Relaxed point defects in Ag2CdGeS4 (Pna21)

Each is one defect in a periodic cell, named by the atoms that it adds and removes. Nearby atoms may have rearranged, and its site needn't be the most stable one. Unless it was free, the lattice is the bulk crystal's, which may come from another functional.

One S vacancy (Ag16Cd8Ge8S31, charge +2), relaxed in r2SCAN+rVV10:
63
Lattice="0 7.981 -6.6127 0 7.981 6.6127 13.7454 0 0" pbc="T T T"
S 1.127 6.098 -4.392
S 8.226 6.117 -4.376
S 11.819 7.903 -4.151
S 4.775 8.147 -4.182
S 7.821 9.961 -4.069
Ag 5.88 5.947 -3.435
Ag 9.428 8.15 -3.379
Cd 8.945 3.956 -3.254
Ge 5.713 9.984 -3.312
Ag 2.069 4.02 -3.236
Ag 12.699 5.662 -3.156
Cd 2.702 7.474 -3.061
Ge 11.595 9.787 -3.077
S 5.652 2 -1.139
S 12.523 1.983 -1.084
S 5.582 9.939 -1.107
S 12.478 9.852 -1.095
S 6.03 6.115 -0.902
S 9.167 7.831 -0.829
S 6.073 13.984 -0.816
Ag 1.222 2.12 -0.658
S 9.113 4.133 -0.735
S 2.357 4.27 -0.739
S 12.853 5.859 -0.682
S 2.216 7.893 -0.663
S 9.157 12.13 -0.748
S 2.295 12.18 -0.7
S 12.88 13.806 -0.74
Ag 7.948 9.951 -0.153
Ge 8.099 6.008 -0.08
Ag 1.094 10.086 -0.064
Ag 7.913 2.009 0.01
Cd 4.824 4.092 -0.048
Ge 1.203 6.01 0.043
Ge 1.225 14.03 -0.014
Ge 8.146 13.97 0.007
Ag 11.472 3.921 0.13
Ag 4.666 7.931 0.15
Ag 11.519 11.844 0.108
Cd 4.764 12.028 0.069
Cd 11.509 7.843 0.16
S 8.063 6.165 2.136
S 1.134 5.945 2.267
S 7.656 10.002 2.394
S 4.74 3.833 2.468
S 0.767 10.027 2.459
S 11.36 3.765 2.6
S 4.567 8.167 2.602
S 11.384 11.72 2.577
S 4.516 11.881 2.583
S 11.418 8.023 2.668
Cd 8.868 4.151 3.344
Ag 5.769 6.03 3.268
Cd 2.124 8.061 3.308
Ge 12.438 9.9 3.297
Ge 5.604 10.043 3.257
Ag 12.599 5.871 3.374
Ag 8.98 8.159 3.415
Ag 2.684 4.545 3.538
S 2.285 7.867 5.868
S 9.105 7.866 5.88
Cd 11.542 7.858 6.493
Ag 4.704 7.93 6.551

One S vacancy (Ag16Cd8Ge8S31, charge -2), relaxed in r2SCAN+rVV10:
63
Lattice="0 7.981 -6.6127 0 7.981 6.6127 13.7454 0 0" pbc="T T T"
Ag 4.647 8.006 -6.459
Cd 11.624 7.97 -6.495
S 1.386 6.05 -4.465
S 8.17 6.034 -4.376
S 7.749 9.959 -4.094
S 4.719 8.07 -3.976
S 11.63 8.249 -4.016
Cd 2.087 8.541 -3.794
Ag 1.672 11.247 -3.627
Ag 12.815 6.095 -3.357
Ag 5.862 5.904 -3.315
Ge 5.646 9.987 -3.341
Ge 12.786 10.248 -3.331
Ag 2.134 3.959 -3.238
Ag 9.241 8.08 -3.223
Cd 9.002 11.986 -3.235
S 5.588 2.016 -1.135
S 5.678 9.981 -1.1
S 12.779 1.964 -1.016
S 12.304 10.019 -1.035
S 2.184 12.119 -0.959
S 2.175 7.835 -0.947
S 2.233 4.124 -0.763
S 12.872 5.89 -0.787
S 5.983 6.036 -0.783
S 12.875 13.922 -0.805
S 6.014 14.034 -0.783
S 9.123 4.094 -0.72
S 9.163 7.763 -0.716
S 9.18 12.111 -0.687
Ag 0.945 9.979 -0.174
Ge 1.238 6.027 -0.062
Cd 4.583 12.029 -0.084
Ge 1.237 13.95 -0.066
Ag 7.891 1.943 -0.027
Ge 8.077 5.944 -0.003
Ag 4.508 7.996 -0.016
Ag 8 9.928 -0.049
Ge 8.108 13.932 0.009
Ag 11.567 3.865 0.103
Cd 4.651 4.061 0.093
Cd 11.627 7.915 0.087
Ag 11.615 12.017 0.278
Ag 1.495 1.993 0.515
S 1.352 5.812 2.181
S 7.987 6.036 2.218
S 0.86 9.981 2.433
S 4.576 8.163 2.515
S 7.714 9.921 2.503
S 4.566 11.849 2.49
S 4.495 3.819 2.621
S 11.346 3.985 2.571
S 11.502 8.124 2.65
S 11.54 11.844 2.752
Ag 12.765 5.955 3.246
Ge 5.601 10.017 3.244
Ag 5.668 5.966 3.277
Cd 2.121 7.961 3.302
Cd 9.042 11.912 3.349
Ag 9.085 7.978 3.411
Ge 12.575 9.95 3.376
S 2.271 7.826 5.81
S 9.158 7.807 5.91

One S vacancy (Ag16Cd8Ge8S31, charge +1, atomic moments summing to 0.7 μB), relaxed in r2SCAN+rVV10:
63
Lattice="0 7.981 -6.6127 0 7.981 6.6127 13.7454 0 0" pbc="T T T"
S 8.174 6.042 -4.418
S 1.13 6.064 -4.382
S 4.752 8.167 -4.177
S 11.848 7.995 -4.127
S 7.804 9.96 -4.079
Ag 5.842 5.968 -3.434
Ag 9.333 8.024 -3.361
Ge 5.715 10.01 -3.328
Ag 2.07 4.001 -3.217
Ag 12.628 5.772 -3.174
Cd 2.671 7.478 -3.071
Ge 11.281 9.819 -2.911
S 5.671 2.006 -1.143
S 12.502 1.967 -1.089
S 12.597 9.868 -1.094
S 5.591 9.955 -1.118
S 6.042 6.113 -0.904
S 9.182 7.807 -0.805
S 9.171 12.115 -0.789
S 6.067 13.992 -0.833
Ag 1.194 2.114 -0.659
S 9.117 4.124 -0.745
S 2.351 4.257 -0.723
S 12.859 5.87 -0.694
S 2.253 7.877 -0.662
S 2.318 12.195 -0.691
S 12.882 13.818 -0.73
Ag 7.97 9.947 -0.17
Cd 4.825 4.098 -0.057
Ge 8.111 5.997 -0.07
Ag 1.147 10.086 -0.061
Ag 7.942 1.986 0.011
Ge 1.199 6.014 0.037
Ge 8.153 13.944 -0.033
Ge 1.219 14.031 -0.003
Cd 11.553 15.846 -0.007
Ag 11.485 3.914 0.128
Ag 4.694 7.941 0.147
Cd 11.572 7.924 0.127
Ag 11.535 11.795 0.095
Cd 4.777 12.038 0.069
S 8.015 6.132 2.145
S 1.128 5.971 2.261
S 7.668 9.977 2.386
S 4.692 3.833 2.456
S 0.77 10.026 2.468
S 11.453 3.799 2.584
S 11.425 8.033 2.647
S 4.561 8.176 2.6
S 11.408 11.745 2.579
S 4.519 11.871 2.582
Cd 8.996 4.133 3.263
Ag 5.727 6.018 3.263
Cd 2.118 8.068 3.322
Ge 12.431 9.905 3.296
Ge 5.62 10.04 3.253
Cd 8.975 11.913 3.346
Ag 12.587 5.884 3.39
Ag 8.995 8.117 3.4
Ag 2.645 4.557 3.543
S 9.126 7.843 5.866
S 2.289 7.871 5.88
Ag 4.712 7.943 6.559

One S vacancy (Ag16Cd8Ge8S31, charge -1, atomic moments summing to 0.7 μB), relaxed in r2SCAN+rVV10:
63
Lattice="0 7.981 -6.6127 0 7.981 6.6127 13.7454 0 0" pbc="T T T"
Ag 4.712 7.969 -6.481
Cd 11.602 7.971 -6.519
S 8.169 6.037 -4.387
S 1.355 6.064 -4.44
S 7.7 9.961 -4.104
S 4.64 8.094 -3.99
S 11.646 8.242 -4.019
Cd 2.054 8.476 -3.698
Ag 1.598 11.228 -3.635
Ge 12.81 10.163 -3.353
Ag 5.853 5.946 -3.33
Ag 12.787 6.054 -3.336
Ge 5.6 10.001 -3.334
Cd 9.059 11.935 -3.253
Ag 2.145 3.978 -3.2
Ag 9.227 8.09 -3.245
S 5.581 2.023 -1.128
S 5.656 9.985 -1.102
S 12.445 10.032 -1.082
S 12.739 1.977 -1.025
S 2.198 12.159 -0.952
S 2.201 7.831 -0.932
S 12.873 5.907 -0.778
S 6.006 6.047 -0.788
S 12.877 13.936 -0.804
S 6.033 14.01 -0.818
S 2.226 4.113 -0.715
S 9.137 4.091 -0.726
S 9.165 7.776 -0.726
S 9.187 12.098 -0.703
Ag 7.982 9.931 -0.056
Ag 1.052 9.99 -0.111
Cd 4.592 12.038 -0.055
Ge 1.231 13.972 -0.051
Ag 7.888 1.949 -0.035
Ge 8.098 5.942 -0.005
Ge 1.236 6.028 -0.049
Ag 4.536 7.992 0.015
Cd 11.627 7.951 0.044
Ge 8.118 13.927 -0.006
Ag 11.559 3.9 0.106
Cd 4.669 4.08 0.09
Ag 11.609 12.009 0.22
Ag 1.332 1.978 0.464
S 1.354 5.836 2.194
S 8.021 5.994 2.222
S 4.58 8.151 2.538
S 7.708 9.92 2.498
S 0.882 9.995 2.465
S 4.565 11.859 2.511
S 4.384 3.796 2.62
S 11.458 3.93 2.589
S 11.497 8.139 2.611
S 11.534 11.83 2.703
Ag 5.667 5.919 3.233
Ag 12.764 6.008 3.247
Cd 2.14 7.977 3.348
Ge 5.602 10.018 3.251
Cd 9.04 11.91 3.341
Ag 9.075 7.974 3.402
Ge 12.576 9.954 3.358
S 9.153 7.812 5.902
S 2.275 7.865 5.879

One Ag vacancy (Ag15Cd8Ge8S32, charge -1), loosely relaxed in r2SCAN+rVV10:
63
Lattice="0 7.981 -6.6127 0 7.981 6.6127 13.7454 0 0" pbc="T T T"
S 8.127 5.947 -4.413
S 1.229 6.013 -4.419
S 4.616 8.238 -4.267
S 7.703 9.91 -4.131
S 0.85 10.033 -4.132
S 11.462 8.085 -4.048
Ag 12.672 5.936 -3.352
Ag 5.761 6.155 -3.419
Ge 5.594 10.007 -3.362
Cd 2.272 8.064 -3.339
Ge 12.52 9.92 -3.333
Cd 9.016 11.88 -3.28
Ag 2.201 3.993 -3.226
Ag 9.039 7.983 -3.218
Ag 2.215 11.966 -3.224
S 5.462 1.799 -1.092
S 12.545 1.973 -1.097
S 5.606 10.036 -1.126
S 12.507 9.957 -1.104
S 12.908 5.904 -0.809
S 6.018 6.014 -0.847
S 2.27 7.879 -0.778
S 12.924 13.902 -0.817
S 9.12 4.058 -0.725
S 2.289 4.174 -0.728
S 9.135 7.782 -0.726
S 9.14 12.091 -0.744
S 2.283 12.165 -0.728
S 5.977 14.241 -0.696
Ag 7.777 1.933 -0.084
Ag 1.16 1.963 -0.078
Cd 4.77 3.958 0
Ge 8.091 5.922 -0.029
Ge 1.261 6.032 -0.03
Cd 11.582 7.886 0.026
Ag 4.694 7.978 0.045
Ag 7.915 9.936 -0.045
Ag 1.087 10.035 -0.042
Cd 4.75 12.166 0.004
Ge 8.061 13.933 -0.035
Ge 1.281 14.056 -0.04
Cd 11.581 15.87 0.021
Ag 11.542 3.979 0.092
Ag 11.556 11.983 0.099
S 1.258 6.023 2.198
S 8.087 5.97 2.198
S 4.607 8.178 2.523
S 7.694 9.9 2.505
S 0.862 10.009 2.503
S 11.47 3.794 2.585
S 4.631 3.929 2.554
S 11.462 8.082 2.567
S 11.476 11.766 2.59
S 4.618 11.888 2.561
Ag 12.689 5.933 3.254
Ge 12.525 9.914 3.289
Ge 5.605 10.027 3.328
Cd 9.028 11.868 3.343
Ag 5.8 6.075 3.398
Ag 9.045 7.977 3.423
Cd 2.216 8.05 3.429
S 2.455 7.838 5.934
S 9.141 7.808 5.909

One Cd vacancy (Ag16Cd7Ge8S32, charge -2), relaxed in r2SCAN+rVV10:
63
Lattice="0 7.981 -6.6127 0 7.981 6.6127 13.7454 0 0" pbc="T T T"
S 8.076 5.943 -4.419
S 1.257 5.993 -4.416
S 4.647 8.111 -4.065
S 7.693 9.88 -4.128
S 0.852 10.044 -4.129
S 11.458 8.083 -4.046
Ag 12.691 5.935 -3.354
Ge 5.571 10.053 -3.362
Cd 2.224 8.067 -3.283
Ge 12.525 9.92 -3.333
Cd 8.982 11.876 -3.328
Ag 5.795 5.983 -3.183
Ag 9.021 7.966 -3.203
Ag 2.242 4.034 -3.073
S 12.57 1.971 -1.093
S 5.43 2.307 -1.129
S 5.588 9.931 -1.12
S 12.508 9.958 -1.101
S 6.01 14.058 -0.858
S 12.918 5.927 -0.812
S 9.13 12.091 -0.774
S 2.252 12.192 -0.787
S 12.889 13.91 -0.801
S 9.16 4.074 -0.709
S 5.959 5.753 -0.701
S 9.123 7.776 -0.719
S 2.276 7.902 -0.735
S 2.506 4.268 -0.636
Ag 7.683 1.984 -0.091
Ag 1.209 2.209 -0.1
Ge 1.298 5.99 -0.05
Ag 7.899 9.93 -0.054
Ag 4.822 0.191 0.025
Ge 8.022 5.909 -0.047
Ag 4.764 7.781 0.026
Cd 11.559 7.879 0.023
Ag 1.094 10.049 -0.032
Cd 4.71 12.036 -0.025
Ge 8.077 13.927 -0.034
Ge 1.252 14.047 -0.032
Cd 11.549 15.896 0.019
Ag 11.572 3.995 0.088
Ag 11.53 11.969 0.103
S 1.206 6.019 2.197
S 8.142 6.001 2.197
S 4.614 3.798 2.331
S 4.627 8.137 2.542
S 7.687 9.9 2.491
S 0.869 10.083 2.515
S 4.589 11.848 2.481
S 11.46 3.784 2.586
S 11.467 8.104 2.573
S 11.45 11.775 2.598
Ag 5.741 5.883 3.165
Ag 2.332 4.006 3.306
Ag 12.66 5.931 3.263
Cd 2.208 8.059 3.32
Ge 12.53 9.936 3.291
Ge 5.591 10.014 3.334
Ag 9.051 8.006 3.44
Cd 8.983 11.868 3.384
S 9.091 7.844 5.931
S 2.297 7.907 5.878

One Cd vacancy (Ag16Cd7Ge8S32, charge -1, atomic moments summing to 0.8 μB), relaxed in r2SCAN+rVV10:
63
Lattice="0 7.981 -6.6127 0 7.981 6.6127 13.7454 0 0" pbc="T T T"
S 8.043 5.943 -4.411
S 1.276 5.976 -4.411
S 4.648 8.085 -4.068
S 7.723 9.866 -4.129
S 0.861 10.049 -4.128
S 11.48 8.089 -4.038
Ag 12.706 5.935 -3.351
Ge 5.602 10.022 -3.379
Cd 2.214 8.061 -3.285
Ge 12.53 9.934 -3.321
Cd 9.001 11.876 -3.326
Ag 9.054 7.934 -3.217
Ag 2.258 4.014 -3.052
Ag 5.768 5.95 -3.122
S 5.395 2.304 -1.153
S 12.585 1.984 -1.083
S 5.596 9.928 -1.136
S 12.499 9.954 -1.087
S 5.998 14.075 -0.864
S 12.921 5.918 -0.813
S 9.13 12.105 -0.768
S 2.246 12.197 -0.821
S 12.9 13.934 -0.795
S 9.128 4.048 -0.708
S 5.919 5.739 -0.656
S 9.09 7.755 -0.726
S 2.253 7.923 -0.732
S 2.527 4.295 -0.622
Ag 7.627 2 -0.094
Ag 1.222 2.233 -0.094
Ag 7.91 9.946 -0.055
Cd 4.695 12.032 -0.056
Ag 4.823 0.221 0.036
Ge 8.012 5.888 -0.026
Ge 1.294 6.001 -0.03
Ag 4.713 7.809 0.02
Cd 11.545 7.869 0.021
Ag 1.082 10.079 -0.017
Ge 8.071 13.938 -0.028
Ge 1.263 14.053 -0.025
Cd 11.545 15.915 0.024
Ag 11.55 3.999 0.066
Ag 11.539 11.991 0.087
S 1.202 6.022 2.215
S 8.109 5.996 2.217
S 4.638 3.753 2.276
S 4.639 8.118 2.549
S 7.711 9.897 2.495
S 0.879 10.093 2.524
S 4.592 11.854 2.461
S 11.468 3.792 2.573
S 11.481 8.112 2.571
S 11.465 11.787 2.589
Ag 5.713 5.819 3.181
Ag 2.377 3.995 3.263
Ag 12.653 5.931 3.273
Cd 2.206 8.06 3.322
Ge 12.535 9.949 3.3
Ge 5.608 10.019 3.288
Ag 9.079 7.976 3.435
Cd 9.007 11.881 3.366
S 2.302 7.923 5.882
S 9.077 7.861 5.936

One Ge vacancy (Ag16Cd8Ge7S32, charge -4), relaxed in r2SCAN+rVV10:
63
Lattice="0 7.981 -6.6127 0 7.981 6.6127 13.7454 0 0" pbc="T T T"
S 8.057 5.95 -4.409
S 1.257 6.012 -4.367
S 0.82 10.054 -4.186
S 11.449 8.118 -4.116
S 4.612 8.184 -4.08
S 7.754 9.889 -4.099
Ge 5.631 10.035 -3.353
Ge 12.521 9.946 -3.349
Cd 9.097 11.886 -3.316
Ag 12.655 6.004 -3.218
Ag 5.743 6.06 -3.241
Ag 9.095 7.927 -3.17
Ag 2.163 3.887 -3.112
Cd 2.131 8.133 -3.118
Ag 1.983 12.173 -3.127
S 12.45 2.035 -1.124
S 5.726 2.052 -1.111
S 12.438 9.926 -1.126
S 5.727 9.994 -1.122
S 13.076 5.902 -0.827
S 2.198 7.775 -0.752
S 9.165 12.098 -0.756
S 12.92 13.905 -0.819
S 6.004 14.017 -0.828
S 9.147 4.102 -0.722
S 2.171 4.334 -0.745
S 5.957 6.056 -0.713
S 9.157 7.77 -0.684
S 2.221 12.114 -0.666
Ag 1.158 2.214 -0.177
Ag 1.132 9.862 -0.139
Ag 4.663 0.054 0.031
Ag 8.003 1.935 -0.017
Cd 4.434 4.034 -0.039
Ge 8.056 5.933 -0.025
Cd 11.712 7.681 -0.029
Ag 4.473 8.06 0.026
Ag 8.011 9.925 -0.028
Cd 4.66 11.996 0.003
Ge 8.085 13.911 -0.03
Ge 1.265 14.028 0.049
Cd 11.648 15.906 -0.018
Ag 11.623 4.207 0.067
Ag 11.613 11.962 0.073
S 1.409 6.015 2.006
S 8.048 5.946 2.217
S 0.818 10.014 2.441
S 7.747 9.912 2.507
S 11.474 11.783 2.544
S 4.613 11.871 2.545
S 4.529 3.844 2.572
S 11.507 3.848 2.575
S 11.502 8.047 2.554
S 4.554 8.224 2.568
Ag 13.036 5.931 3.221
Ag 5.663 6.039 3.195
Ge 12.511 9.911 3.259
Ge 5.634 10.019 3.278
Cd 2.006 7.884 3.37
Ag 9.117 7.955 3.356
Cd 9.082 11.892 3.355
S 9.154 7.762 5.873
S 2.232 7.93 5.919

One Ge vacancy (Ag16Cd8Ge7S32, charge -3, atomic moments summing to 0.7 μB), relaxed in r2SCAN+rVV10:
63
Lattice="0 7.981 -6.6127 0 7.981 6.6127 13.7454 0 0" pbc="T T T"
Ag 4.655 8.03 -6.565
S 1.245 5.974 -4.389
S 8.068 5.954 -4.409
S 0.843 10.04 -4.165
S 11.461 8.116 -4.107
S 4.577 8.168 -4.054
S 7.735 9.886 -4.088
Ge 12.525 9.951 -3.357
Ag 5.755 6.052 -3.261
Ge 5.613 10.02 -3.341
Cd 9.098 11.882 -3.314
Ag 12.652 5.976 -3.238
Ag 9.097 7.933 -3.174
Ag 2.17 3.885 -3.095
Cd 2.094 8.058 -3.141
S 5.732 2.034 -1.106
S 12.483 2.039 -1.122
S 5.657 9.955 -1.102
S 12.432 9.952 -1.135
S 13.114 5.953 -0.852
S 9.153 12.081 -0.753
S 12.913 13.916 -0.838
S 6.004 14.019 -0.82
S 9.182 4.113 -0.719
S 2.188 4.32 -0.725
S 5.98 6.026 -0.729
S 2.137 7.83 -0.717
S 9.16 7.785 -0.684
S 2.233 12.134 -0.709
Ag 1.182 2.202 -0.136
Ag 1.096 9.94 -0.105
Ag 8.015 1.948 -0.012
Cd 4.462 4.015 -0.021
Ag 11.665 4.21 0.038
Ge 8.076 5.939 -0.018
Cd 11.704 7.725 -0.039
Ag 4.463 8.007 0.039
Ag 7.962 9.929 -0.035
Cd 4.667 12.01 0.019
Ge 8.089 13.908 -0.029
Ge 1.252 14.025 0.022
Cd 11.635 15.916 -0.016
Ag 11.599 11.986 0.079
S 1.399 6.022 1.982
S 8.061 5.95 2.219
S 11.508 8.064 2.546
S 7.739 9.907 2.506
S 0.829 10.026 2.455
S 4.537 3.844 2.582
S 11.517 3.852 2.551
S 4.555 8.207 2.575
S 11.47 11.791 2.551
S 4.601 11.866 2.559
Ag 13.025 5.933 3.211
Ag 5.684 6.03 3.208
Cd 2.025 7.892 3.349
Ge 12.514 9.923 3.259
Ge 5.632 10.014 3.284
Ag 1.994 4.184 3.438
Ag 9.124 7.957 3.358
Cd 9.065 11.887 3.355
S 9.154 7.765 5.874
S 2.234 7.914 5.904

One interstitial S atom (Ag16Cd8Ge8S33, charge -2), relaxed in r2SCAN+rVV10:
65
Lattice="0 7.981 -6.6127 0 7.981 6.6127 13.7454 0 0" pbc="T T T"
Cd 11.562 8.054 -6.537
S 1.256 5.994 -4.535
S 7.993 5.976 -4.322
S 7.688 9.729 -4.076
S 0.657 9.996 -4.123
S 11.451 7.892 -4.041
S 4.438 8.115 -3.988
Ag 12.576 5.323 -3.293
Ag 5.636 6.03 -3.286
Ge 12.329 9.795 -3.264
Ge 5.607 9.879 -3.279
Cd 9.053 3.972 -3.236
Cd 8.873 11.753 -3.166
Ag 9.123 7.897 -3.072
Cd 1.921 8.051 -3.074
S 13.623 6.786 -1.772
S 12.42 2.126 -1.126
S 5.691 2.18 -0.988
S 12.366 9.895 -1.026
S 5.768 9.973 -1.049
S 2.291 4.217 -0.9
S 2.242 12.181 -0.904
S 6.071 6.032 -0.758
S 12.93 14.055 -0.811
S 9.248 4.098 -0.707
S 9.059 12.084 -0.651
S 5.951 14.069 -0.727
Ag 11.712 4.576 -0.594
S 9.288 7.709 -0.595
S 2.547 8.051 -0.596
Ag 1.032 10.036 -0.17
Ag 11.55 12.107 -0.199
Ag 1.035 2.168 -0.052
Ge 1.327 14.051 -0.089
Ag 8.014 1.976 0.02
Ge 8.138 5.9 0.048
Ge 1.357 6.127 -0.035
Cd 4.647 11.989 -0.019
Ag 4.655 0.149 0.12
Cd 11.833 7.556 0.06
Ag 8.047 9.804 0.064
Ge 8.031 13.934 0.064
Cd 4.569 4.172 0.212
Ag 4.91 8 0.316
S 13.218 5.542 1.096
S 2.569 5.958 1.951
S 8.056 5.881 2.273
S 11.347 11.533 2.328
S 0.732 9.893 2.427
S 4.556 11.852 2.542
S 11.201 3.531 2.558
S 7.746 9.958 2.591
S 4.56 3.727 2.71
S 11.367 7.958 2.672
S 4.69 8.24 2.777
Ag 2.065 11.887 3.245
Ag 1.564 4.172 3.264
Ag 5.719 5.931 3.329
Cd 2.116 7.976 3.286
Ge 12.407 9.784 3.277
Ag 8.967 7.938 3.438
Ge 5.665 10.102 3.396
Ag 12.641 5.628 3.459
S 2.257 7.977 5.818
S 9.11 7.764 5.931

One interstitial S atom (Ag16Cd8Ge8S33, charge -1, atomic moments summing to 0.8 μB), loosely relaxed in r2SCAN+rVV10:
65
Lattice="0 7.981 -6.6127 0 7.981 6.6127 13.7454 0 0" pbc="T T T"
Ag 4.72 8.081 -6.505
S 1.195 5.965 -4.47
S 8.043 5.999 -4.345
S 11.4 7.935 -4.09
S 7.677 9.798 -4.066
S 0.706 9.943 -4.07
S 4.51 8.117 -4.001
Ag 12.427 5.487 -3.701
Ag 5.729 6.045 -3.251
Ge 5.596 9.93 -3.268
Cd 9.005 3.956 -3.229
Cd 2.052 7.992 -3.155
Ge 12.37 9.762 -3.229
Cd 8.924 11.798 -3.173
Ag 1.765 12.02 -3.236
Ag 9.082 7.943 -3.055
S 13.381 6.554 -1.7
S 12.405 2.21 -1.134
S 5.702 2.154 -0.99
Ag 11.716 4.747 -1.009
S 5.691 9.934 -1.037
S 12.406 9.867 -0.998
S 2.242 4.167 -0.805
S 2.264 12.15 -0.771
S 5.988 14.052 -0.764
S 12.956 14.082 -0.842
S 9.26 4.126 -0.702
S 6.049 6.032 -0.729
S 2.432 7.933 -0.66
S 9.099 12.093 -0.658
S 9.241 7.768 -0.585
Ag 11.598 12.123 -0.228
Ag 1.048 9.981 -0.107
Cd 11.561 0.121 0.009
Ag 8.031 1.986 0.022
Ag 0.961 2.112 -0.001
Ge 8.133 5.926 0.045
Ge 1.285 6.054 0.021
Ag 7.986 9.885 0.043
Cd 4.71 12.006 0.027
Ge 8.067 13.943 0.041
Ge 1.32 14.039 -0.043
Cd 11.742 7.63 0.146
Cd 4.582 4.139 0.2
Ag 4.764 7.973 0.298
S 13.074 5.4 0.997
S 2.346 6.013 2.065
S 8.064 5.9 2.27
S 11.273 11.458 2.264
S 0.773 9.986 2.467
S 11.281 3.533 2.617
S 7.741 9.921 2.579
S 4.602 11.878 2.577
S 4.51 3.77 2.716
S 11.511 7.908 2.745
S 4.637 8.243 2.765
Ag 5.711 5.967 3.281
Ge 12.44 9.83 3.279
Ag 2.164 11.924 3.332
Ag 12.886 5.528 3.397
Ag 9.064 7.942 3.387
Cd 2.1 8.076 3.399
Ge 5.668 10.082 3.393
S 9.117 7.787 5.9
S 2.281 7.962 5.922

One interstitial Ag atom (Ag17Cd8Ge8S32, charge +1), loosely relaxed in r2SCAN+rVV10:
65
Lattice="0 7.981 -6.6127 0 7.981 6.6127 13.7454 0 0" pbc="T T T"
Ag 4.653 7.933 -6.488
S 1.224 6 -4.415
S 8.107 5.98 -4.357
S 11.535 8.059 -4.061
S 0.88 10.049 -4.097
S 7.668 9.951 -4.108
S 4.592 8.17 -4.018
Ag 12.696 5.843 -3.339
Ag 5.78 6.037 -3.327
Cd 2.167 8.038 -3.255
Ge 12.582 9.898 -3.261
Ge 5.574 10.041 -3.3
Ag 2.167 3.993 -3.201
Ag 9.073 8.006 -3.218
Ag 2.205 11.985 -3.183
Cd 8.937 11.956 -3.183
S 12.498 1.941 -1.082
S 5.487 2.009 -1.11
S 12.554 9.931 -1.055
S 5.617 9.998 -1.083
S 12.961 13.737 -0.867
S 12.908 5.958 -0.82
S 6.04 6.059 -0.797
S 6.06 14.062 -0.811
S 9.166 4.109 -0.71
S 2.256 4.173 -0.72
S 9.141 7.812 -0.728
S 2.293 7.867 -0.727
S 2.326 12.139 -0.709
S 9.155 12.098 -0.682
Ag 7.76 2.003 -0.162
Cd 11.718 15.707 -0.072
Ag 1.067 2.046 -0.017
Ge 1.247 6.035 -0.012
Ge 8.113 5.962 0.002
Ag 7.928 9.937 -0.032
Ag 1.135 10.02 -0.015
Ge 8.111 13.938 0.039
Ge 1.277 13.979 -0.023
Ag 11.66 4.032 0.103
Cd 4.685 4.111 0.057
Cd 11.556 7.894 0.074
Ag 4.688 7.977 0.115
Ag 11.542 11.906 0.143
Cd 4.752 12.084 0.055
Ag 10.123 1.909 1.216
S 1.23 5.988 2.209
S 8.152 6.032 2.225
S 7.678 9.915 2.508
S 0.837 10.032 2.508
S 11.45 3.753 2.639
S 4.592 3.923 2.59
S 11.427 8.081 2.602
S 4.585 8.163 2.587
S 11.445 11.746 2.612
S 4.568 11.889 2.577
Ag 12.662 5.957 3.216
Ag 5.831 6.058 3.263
Ge 12.509 9.905 3.298
Ge 5.586 10.036 3.278
Cd 2.156 8.049 3.351
Cd 9.012 11.87 3.361
Ag 9.033 8.056 3.493
S 2.256 7.872 5.885
S 9.179 7.823 5.97

One interstitial Cd atom (Ag16Cd9Ge8S32, charge +2), relaxed in r2SCAN+rVV10:
65
Lattice="0 7.981 -6.6127 0 7.981 6.6127 13.7454 0 0" pbc="T T T"
Cd 11.458 7.752 -6.414
Ag 4.642 7.931 -6.423
S 8.109 5.974 -4.379
S 1.128 6.041 -4.339
S 7.612 9.92 -4.121
S 0.769 10.057 -4.093
S 4.521 8.164 -3.963
S 11.304 8.129 -3.922
Ag 2.506 4.146 -3.383
Ag 12.497 6 -3.399
Ag 5.838 6.134 -3.276
Ge 12.458 9.924 -3.277
Ge 5.548 10.028 -3.277
Cd 2.106 8.096 -3.194
Cd 8.897 11.856 -3.184
Ag 8.85 8.015 -3.124
Ag 2.101 11.961 -3.127
Ag 0.139 3.937 -2.072
S 12.359 1.864 -1.052
S 5.53 1.968 -1.071
S 5.573 9.979 -1.061
S 12.501 10.011 -1.059
S 5.966 6.049 -0.758
S 12.861 13.906 -0.771
S 5.995 14.064 -0.813
S 9.023 4.094 -0.727
S 2.298 4.291 -0.664
S 12.843 5.943 -0.695
S 9.045 7.811 -0.675
S 9.108 12.072 -0.683
S 2.237 12.22 -0.656
S 2.177 7.98 -0.643
Ag 7.826 1.913 -0.031
Ag 1.025 2.103 -0.003
Cd 11.453 8.009 0.013
Ag 7.861 9.962 0.015
Cd 4.7 12.078 0.009
Ge 8.051 13.917 0.014
Ge 1.191 14.064 0.036
Cd 4.774 4.03 0.136
Cd 11.4 3.954 0.117
Ge 8.027 5.974 0.058
Ge 1.247 6.124 0.125
Ag 4.611 7.974 0.117
Ag 1.035 10.15 0.102
Ag 11.502 12.006 0.153
S 8.05 5.945 2.264
S 1.196 6.048 2.322
S 7.689 9.801 2.537
S 4.79 11.9 2.545
S 11.377 3.801 2.626
S 4.495 3.885 2.633
S 11.373 7.986 2.557
S 4.53 8.171 2.599
S 0.739 10.094 2.635
S 11.35 11.738 2.64
Ag 12.62 5.904 3.32
Ag 5.714 6.038 3.269
Ge 12.337 9.83 3.269
Ge 5.615 9.978 3.323
Cd 8.884 11.842 3.322
Cd 2.144 8.118 3.442
Ag 9.011 7.91 3.5
S 9.091 7.799 5.954
S 2.227 7.934 5.967
